Relaxed point defects in Hg2CuAlTe4 (I-4)

Each is one defect in a periodic cell, named by the atoms that it adds and removes. Nearby atoms may have rearranged, and its site needn't be the most stable one. Unless it was free, the lattice is the bulk crystal's, which may come from another functional.

One Cu vacancy (Al8Cu7Hg16Te32), relaxed in r2SCAN+rVV10:
63
Lattice="-12.5655 0 0 0 -12.5655 0 18.8483 18.8483 12.3867" pbc="T T T"
Cu -9.432 -9.421 0.001
Cu -3.139 -9.416 -0.001
Hg 0 -6.283 0
Cu -9.427 -3.149 -0.001
Cu -3.134 -3.144 0.001
Hg -6.283 0 0
Hg 0 0 0.045
Te -8.053 -7.872 1.504
Te -1.756 -7.894 1.527
Te -4.512 -4.693 1.504
Te 1.756 -4.672 1.527
Te -8.041 -1.615 1.511
Te -1.782 -1.602 1.532
Te -4.525 1.615 1.511
Te 1.782 1.602 1.532
Al -3.125 -6.274 3.097
Al 3.125 -6.292 3.097
Hg -6.264 -3.145 3.122
Al -3.14 0.038 3.109
Al 3.14 -0.038 3.109
Hg -6.302 3.145 3.122
Hg 0.061 -3.065 3.168
Hg -0.061 3.065 3.168
Te -1.542 -4.888 4.682
Te 4.723 -4.916 4.687
Te -4.725 -1.372 4.697
Te 1.488 -1.236 4.744
Te -1.488 1.236 4.744
Te 4.725 1.372 4.697
Te -4.723 4.916 4.687
Te 1.542 4.888 4.682
Hg 3.09 -3.079 6.099
Hg -3.09 3.079 6.099
Cu 6.283 0 6.203
Cu 0 6.283 6.183
Cu 6.283 6.283 6.193
Hg 3.079 3.09 6.288
Hg 9.486 9.476 6.288
Te 1.236 1.488 7.642
Te 11.329 11.078 7.642
Te 7.678 1.542 7.705
Te 4.916 4.723 7.7
Te 11.193 4.725 7.69
Te 1.372 7.84 7.69
Te 7.65 7.842 7.7
Te 4.888 11.024 7.705
Hg 9.5 12.504 9.218
Hg 3.065 12.627 9.218
Al 6.292 3.125 9.29
Al 12.603 3.14 9.278
Hg 3.145 6.302 9.265
Hg 9.421 6.264 9.265
Al 6.274 9.441 9.29
Al 12.528 9.425 9.278
Te 7.872 4.512 10.882
Te 14.181 4.525 10.875
Te 10.95 8.041 10.875
Te 4.693 8.053 10.882
Te 7.894 10.809 10.86
Te 14.167 10.784 10.855
Te 4.672 14.322 10.86
Te 10.964 14.347 10.855
Hg 12.566 12.566 12.342
